Relaxed surfaces of ScTi2N3 (Immm)

Miller indices refer to the conventional cell with roughly a = 3.1 Å, b = 4.3 Å, c = 9.2 Å. A slab's termination, or an adsorbate's site, needn't be the most stable one. Unless it was free, the lattice is the bulk crystal's, which may come from another functional.

A (010) slab (12 N, 4 Sc and 8 Ti atoms), relaxed in r2SCAN:
24
Lattice="3.0442 0 0 0 9.1389 0 0 0 21.3821" pbc="T T F"
Sc 0 0 7.435
N 1.522 1.611 7.45
N 1.522 4.569 7.45
N 1.522 7.527 7.45
Ti 0 3.071 7.631
Ti 0 6.068 7.631
N 0 0 9.529
Ti 1.522 1.501 9.641
N 0 3.005 9.593
N 0 6.133 9.593
Ti 1.522 7.638 9.641
Sc 1.522 4.569 9.677
Sc 0 0 11.705
Ti 0 3.068 11.741
Ti 0 6.071 11.741
N 1.522 1.564 11.789
N 1.522 7.575 11.789
N 1.522 4.569 11.853
Ti 1.522 1.499 13.751
Ti 1.522 7.64 13.751
N 0 0 13.932
N 0 2.958 13.932
Sc 1.522 4.569 13.947
N 0 6.181 13.932

A (010) slab with H added as an adsorbate (1 H, 24 N, 8 Sc and 16 Ti atoms), relaxed in r2SCAN with the first 24 atoms held:
49
Lattice="6.0885 0 0 0 9.1389 0 0 0 21.3821" pbc="T T F"
Sc 0 0 6.185
Sc 3.044 0 6.185
N 1.522 1.611 6.2
N 4.566 1.611 6.2
N 1.522 4.569 6.2
N 4.566 4.569 6.2
N 1.522 7.527 6.2
N 4.566 7.527 6.2
Ti 0 3.071 6.381
Ti 3.044 3.071 6.381
Ti 0 6.068 6.381
Ti 3.044 6.068 6.381
N 0 0 8.279
N 3.044 0 8.279
N 0 3.005 8.343
N 3.044 3.005 8.343
N 0 6.133 8.343
N 3.044 6.133 8.343
Ti 1.522 1.501 8.391
Ti 4.566 1.501 8.391
Sc 1.522 4.569 8.427
Sc 4.566 4.569 8.427
Ti 1.522 7.638 8.391
Ti 4.566 7.638 8.391
Sc 0 0 10.446
Sc 3.044 0 10.445
N 1.524 1.566 10.534
N 4.564 1.566 10.534
Ti 0 3.083 10.522
Ti 3.044 3.096 10.513
Ti 3.044 6.043 10.513
Ti 0 6.056 10.522
N 1.524 7.573 10.534
N 4.564 7.573 10.534
N 1.521 4.569 10.637
N 4.567 4.569 10.637
Ti 1.525 1.496 12.491
Ti 4.564 1.496 12.491
Ti 1.525 7.643 12.491
Ti 4.564 7.643 12.491
N 0 2.892 12.562
N 0 6.247 12.562
N 0 0 12.667
N 3.044 0 12.66
N 3.044 2.955 12.702
N 3.044 6.183 12.702
Sc 1.466 4.569 12.861
Sc 4.622 4.569 12.861
H 0 4.569 14.385

A (010) slab with H added as an adsorbate (1 H, 24 N, 8 Sc and 16 Ti atoms), relaxed in r2SCAN with the first 24 atoms held:
49
Lattice="6.0885 0 0 0 9.1389 0 0 0 21.3821" pbc="T T F"
Sc 0 0 6.185
Sc 3.044 0 6.185
N 1.522 1.611 6.2
N 4.566 1.611 6.2
N 1.522 4.569 6.2
N 4.566 4.569 6.2
N 1.522 7.527 6.2
N 4.566 7.527 6.2
Ti 0 3.071 6.381
Ti 3.044 3.071 6.381
Ti 0 6.068 6.381
Ti 3.044 6.068 6.381
N 0 0 8.279
N 3.044 0 8.279
N 0 3.005 8.343
N 3.044 3.005 8.343
N 0 6.133 8.343
N 3.044 6.133 8.343
Ti 1.522 1.501 8.391
Ti 4.566 1.501 8.391
Sc 1.522 4.569 8.427
Sc 4.566 4.569 8.427
Ti 1.522 7.638 8.391
Ti 4.566 7.638 8.391
Sc 0.016 0.023 10.466
Sc 3.028 0.023 10.466
N 1.522 1.576 10.515
N 4.566 1.565 10.549
Ti 0.021 3.049 10.51
Ti 3.023 3.049 10.51
Ti 0.002 6.069 10.491
Ti 3.042 6.069 10.491
N 1.522 7.577 10.548
N 4.566 7.58 10.542
N 1.522 4.567 10.607
N 4.566 4.57 10.599
Ti 4.566 1.507 12.518
Ti 1.522 7.627 12.513
Ti 4.566 7.649 12.497
N 3.06 2.966 12.643
N 6.073 2.966 12.643
Sc 1.522 4.553 12.714
Sc 4.566 4.575 12.694
N 0.004 6.178 12.671
N 3.04 6.178 12.671
N 3.055 9.127 12.675
N 6.078 9.127 12.675
Ti 1.522 1.467 12.755
H 1.522 1.549 14.507

A (010) slab with H added as an adsorbate (1 H, 24 N, 8 Sc and 16 Ti atoms), relaxed in r2SCAN with the first 24 atoms held:
49
Lattice="6.0885 0 0 0 9.1389 0 0 0 21.3821" pbc="T T F"
Sc 0 0 6.185
Sc 3.044 0 6.185
N 1.522 1.611 6.2
N 4.566 1.611 6.2
N 1.522 4.569 6.2
N 4.566 4.569 6.2
N 1.522 7.527 6.2
N 4.566 7.527 6.2
Ti 0 3.071 6.381
Ti 3.044 3.071 6.381
Ti 0 6.068 6.381
Ti 3.044 6.068 6.381
N 0 0 8.279
N 3.044 0 8.279
N 0 3.005 8.343
N 3.044 3.005 8.343
N 0 6.133 8.343
N 3.044 6.133 8.343
Ti 1.522 1.501 8.391
Ti 4.566 1.501 8.391
Sc 1.522 4.569 8.427
Sc 4.566 4.569 8.427
Ti 1.522 7.638 8.391
Ti 4.566 7.638 8.391
Sc 0.003 0 10.453
Sc 3.041 0 10.453
N 1.522 1.566 10.544
N 4.566 1.567 10.539
Ti 0.02 3.091 10.515
Ti 3.025 3.091 10.515
Ti 0.02 6.048 10.515
Ti 3.025 6.048 10.515
N 1.522 7.573 10.544
N 4.566 7.572 10.539
N 1.522 4.569 10.609
N 4.566 4.569 10.62
Ti 1.522 1.5 12.509
Ti 4.566 1.501 12.496
Ti 1.522 7.639 12.509
Ti 4.566 7.638 12.496
N 3.056 2.942 12.639
N 6.077 2.942 12.639
N 3.056 6.197 12.639
N 6.077 6.197 12.639
N 0.001 0 12.667
N 3.043 0 12.667
Sc 4.566 4.569 12.745
Sc 1.522 4.569 12.927
H 1.522 4.569 14.824

A (010) slab with Cl added as an adsorbate (1 Cl, 24 N, 8 Sc and 16 Ti atoms), relaxed in r2SCAN with the first 24 atoms held:
49
Lattice="6.0885 0 0 0 9.1389 0 0 0 21.3821" pbc="T T F"
Sc 0 0 6.185
Sc 3.044 0 6.185
N 1.522 1.611 6.2
N 4.566 1.611 6.2
N 1.522 4.569 6.2
N 4.566 4.569 6.2
N 1.522 7.527 6.2
N 4.566 7.527 6.2
Ti 0 3.071 6.381
Ti 3.044 3.071 6.381
Ti 0 6.068 6.381
Ti 3.044 6.068 6.381
N 0 0 8.279
N 3.044 0 8.279
N 0 3.005 8.343
N 3.044 3.005 8.343
N 0 6.133 8.343
N 3.044 6.133 8.343
Ti 1.522 1.501 8.391
Ti 4.566 1.501 8.391
Sc 1.522 4.569 8.427
Sc 4.566 4.569 8.427
Ti 1.522 7.638 8.391
Ti 4.566 7.638 8.391
Sc 0 0 10.447
Sc 3.044 0 10.447
N 1.524 1.566 10.537
N 4.564 1.566 10.537
Ti 0 3.087 10.521
Ti 3.044 3.097 10.515
Ti 3.044 6.041 10.515
Ti 0 6.052 10.521
N 1.524 7.573 10.537
N 4.564 7.573 10.537
N 1.523 4.569 10.635
N 4.565 4.569 10.635
Ti 1.523 1.495 12.495
Ti 4.566 1.495 12.495
Ti 1.523 7.644 12.495
Ti 4.566 7.644 12.495
N 0 2.909 12.56
N 0 6.23 12.56
N 0 0 12.665
N 3.044 0 12.658
N 3.044 2.962 12.69
N 3.044 6.177 12.69
Sc 1.49 4.569 12.868
Sc 4.598 4.569 12.868
Cl 0 4.569 15.061

A (010) slab with Cl added as an adsorbate (1 Cl, 24 N, 8 Sc and 16 Ti atoms), relaxed in r2SCAN with the first 24 atoms held:
49
Lattice="6.0885 0 0 0 9.1389 0 0 0 21.3821" pbc="T T F"
Sc 0 0 6.185
Sc 3.044 0 6.185
N 1.522 1.611 6.2
N 4.566 1.611 6.2
N 1.522 4.569 6.2
N 4.566 4.569 6.2
N 1.522 7.527 6.2
N 4.566 7.527 6.2
Ti 0 3.071 6.381
Ti 3.044 3.071 6.381
Ti 0 6.068 6.381
Ti 3.044 6.068 6.381
N 0 0 8.279
N 3.044 0 8.279
N 0 3.005 8.343
N 3.044 3.005 8.343
N 0 6.133 8.343
N 3.044 6.133 8.343
Ti 1.522 1.501 8.391
Ti 4.566 1.501 8.391
Sc 1.522 4.569 8.427
Sc 4.566 4.569 8.427
Ti 1.522 7.638 8.391
Ti 4.566 7.638 8.391
Sc 0.003 0 10.451
Sc 3.042 0 10.452
N 1.522 1.565 10.543
N 4.567 1.566 10.54
Ti 0.016 3.09 10.515
Ti 3.027 3.088 10.517
Ti 0.016 6.049 10.515
Ti 3.027 6.051 10.517
N 1.522 7.573 10.543
N 4.567 7.572 10.54
N 1.521 4.569 10.618
N 4.567 4.569 10.621
Ti 1.522 1.499 12.508
Ti 4.567 1.498 12.498
Ti 1.522 7.64 12.508
Ti 4.567 7.64 12.498
N 3.055 2.939 12.617
N 6.079 2.948 12.642
N 3.055 6.2 12.617
N 6.079 6.191 12.642
N 0 0 12.664
N 3.044 0 12.665
Sc 4.56 4.569 12.751
Sc 1.525 4.569 12.935
Cl 1.773 4.569 15.314

A (010) slab (24 N, 8 Sc and 16 Ti atoms), relaxed in HSE06+D4 with the first 24 atoms held:
48
Lattice="6.0885 0 0 0 9.1389 0 0 0 21.3821" pbc="T T F"
Sc 0 0 6.185
Sc 3.044 0 6.185
N 1.522 1.611 6.2
N 4.566 1.611 6.2
N 1.522 4.569 6.2
N 4.566 4.569 6.2
N 1.522 7.527 6.2
N 4.566 7.527 6.2
Ti 0 3.071 6.381
Ti 3.044 3.071 6.381
Ti 0 6.068 6.381
Ti 3.044 6.068 6.381
N 0 0 8.279
N 3.044 0 8.279
N 0 3.005 8.343
N 3.044 3.005 8.343
N 0 6.133 8.343
N 3.044 6.133 8.343
Ti 1.522 1.501 8.391
Ti 4.566 1.501 8.391
Sc 1.522 4.569 8.427
Sc 4.566 4.569 8.427
Ti 1.522 7.638 8.391
Ti 4.566 7.638 8.391
Sc 0 0 10.42
Sc 3.044 0 10.42
Ti 0 3.056 10.443
Ti 3.044 3.056 10.443
Ti 0 6.083 10.443
Ti 3.044 6.083 10.443
N 1.522 1.56 10.509
N 4.566 1.56 10.509
N 1.522 7.579 10.509
N 4.566 7.579 10.509
N 1.522 4.569 10.569
N 4.566 4.569 10.569
Ti 1.522 1.507 12.438
Ti 4.566 1.507 12.438
Ti 1.522 7.632 12.438
Ti 4.566 7.632 12.438
N 0 0 12.624
N 3.044 0 12.624
N 0 2.949 12.623
N 3.044 2.949 12.623
Sc 1.522 4.569 12.628
Sc 4.566 4.569 12.628
N 0 6.19 12.623
N 3.044 6.19 12.623

A (010) slab with H added as an adsorbate (1 H, 24 N, 8 Sc and 16 Ti atoms), relaxed in HSE06+D4 with the first 24 atoms held:
49
Lattice="6.0885 0 0 0 9.1389 0 0 0 21.3821" pbc="T T F"
Sc 0 0 6.185
Sc 3.044 0 6.185
N 1.522 1.611 6.2
N 4.566 1.611 6.2
N 1.522 4.569 6.2
N 4.566 4.569 6.2
N 1.522 7.527 6.2
N 4.566 7.527 6.2
Ti 0 3.071 6.381
Ti 3.044 3.071 6.381
Ti 0 6.068 6.381
Ti 3.044 6.068 6.381
N 0 0 8.279
N 3.044 0 8.279
N 0 3.005 8.343
N 3.044 3.005 8.343
N 0 6.133 8.343
N 3.044 6.133 8.343
Ti 1.522 1.501 8.391
Ti 4.566 1.501 8.391
Sc 1.522 4.569 8.427
Sc 4.566 4.569 8.427
Ti 1.522 7.638 8.391
Ti 4.566 7.638 8.391
Sc 0.017 0.023 10.432
Sc 3.027 0.023 10.432
Ti 0.003 6.076 10.448
Ti 3.041 6.076 10.448
N 1.522 1.574 10.494
N 4.566 1.563 10.523
Ti 0.02 3.043 10.463
Ti 3.024 3.043 10.463
N 1.522 7.578 10.521
N 4.566 7.582 10.517
N 1.522 4.565 10.578
N 4.566 4.57 10.57
Ti 4.566 7.648 12.438
Ti 4.566 1.514 12.455
Ti 1.522 7.618 12.452
N 3.061 2.96 12.584
N 6.072 2.96 12.584
Sc 1.522 4.55 12.647
Sc 4.566 4.576 12.63
N 0.005 6.185 12.61
N 3.04 6.185 12.61
N 3.058 9.125 12.614
N 6.075 9.125 12.614
Ti 1.522 1.471 12.677
H 1.522 1.538 14.418

A (010) slab with H added as an adsorbate (1 H, 24 N, 8 Sc and 16 Ti atoms), relaxed in HSE06+D4 with the first 24 atoms held:
49
Lattice="6.0885 0 0 0 9.1389 0 0 0 21.3821" pbc="T T F"
Sc 0 0 6.185
Sc 3.044 0 6.185
N 1.522 1.611 6.2
N 4.566 1.611 6.2
N 1.522 4.569 6.2
N 4.566 4.569 6.2
N 1.522 7.527 6.2
N 4.566 7.527 6.2
Ti 0 3.071 6.381
Ti 3.044 3.071 6.381
Ti 0 6.068 6.381
Ti 3.044 6.068 6.381
N 0 0 8.279
N 3.044 0 8.279
N 0 3.005 8.343
N 3.044 3.005 8.343
N 0 6.133 8.343
N 3.044 6.133 8.343
Ti 1.522 1.501 8.391
Ti 4.566 1.501 8.391
Sc 1.522 4.569 8.427
Sc 4.566 4.569 8.427
Ti 1.522 7.638 8.391
Ti 4.566 7.638 8.391
Sc 0 0 10.41
Sc 3.044 0 10.413
N 1.523 1.562 10.504
N 4.566 1.562 10.504
Ti 0 3.078 10.477
Ti 3.044 3.087 10.465
Ti 0 6.061 10.477
Ti 3.044 6.052 10.465
N 1.523 7.577 10.504
N 4.566 7.577 10.504
N 1.517 4.569 10.607
N 4.572 4.569 10.607
Ti 1.524 1.502 12.428
Ti 4.564 1.502 12.428
Ti 1.524 7.636 12.428
Ti 4.564 7.636 12.428
N 0 2.874 12.503
N 0 6.265 12.503
N 0 0 12.606
N 3.044 0 12.601
N 3.044 2.946 12.637
N 3.044 6.193 12.637
Sc 1.468 4.569 12.78
Sc 4.62 4.569 12.78
H 0 4.569 14.284

A (010) slab with Cl added as an adsorbate (1 Cl, 24 N, 8 Sc and 16 Ti atoms), relaxed in HSE06+D4 with the first 24 atoms held:
49
Lattice="6.0885 0 0 0 9.1389 0 0 0 21.3821" pbc="T T F"
Sc 0 0 6.185
Sc 3.044 0 6.185
N 1.522 1.611 6.2
N 4.566 1.611 6.2
N 1.522 4.569 6.2
N 4.566 4.569 6.2
N 1.522 7.527 6.2
N 4.566 7.527 6.2
Ti 0 3.071 6.381
Ti 3.044 3.071 6.381
Ti 0 6.068 6.381
Ti 3.044 6.068 6.381
N 0 0 8.279
N 3.044 0 8.279
N 0 3.005 8.343
N 3.044 3.005 8.343
N 0 6.133 8.343
N 3.044 6.133 8.343
Ti 1.522 1.501 8.391
Ti 4.566 1.501 8.391
Sc 1.522 4.569 8.427
Sc 4.566 4.569 8.427
Ti 1.522 7.638 8.391
Ti 4.566 7.638 8.391
Sc 0 0 10.412
Sc 3.044 0 10.414
N 1.523 1.562 10.509
N 4.565 1.562 10.509
Ti 0 3.08 10.473
Ti 3.044 3.088 10.467
Ti 0 6.059 10.473
Ti 3.044 6.05 10.467
N 1.523 7.576 10.509
N 4.565 7.576 10.509
N 1.522 4.569 10.605
N 4.567 4.569 10.605
Ti 1.522 1.502 12.433
Ti 4.567 1.502 12.433
Ti 1.522 7.637 12.433
Ti 4.567 7.637 12.433
N 0 2.894 12.499
N 0 6.245 12.499
N 0 0 12.605
N 3.044 0 12.6
N 3.044 2.95 12.623
N 3.044 6.189 12.623
Sc 1.494 4.569 12.783
Sc 4.595 4.569 12.783
Cl 0 4.569 14.965
